Relaxed structures from a DFT study of Pt5P2 (C2/c)

They can include metastable forms and reference structures, such as a clean host or a free molecule. Learned potentials proposed many of the starting structures, and made any amorphous part.

A crystal (Pt5P2), relaxed in rev-vdW-DF2:
{"group": "C2/c", "cell": {"a": 10.871, "b": 5.425, "c": 7.519, "beta": 99.42}, "sites": [["P", "8f", 0.1589, 0.4069, 0.7744], ["Pt", "4e", 0, 0.1104, 0.75], ["Pt", "8f", 0.1187, 0.2738, 0.4674], ["Pt", "8f", 0.144, 0.2241, 0.094]]}
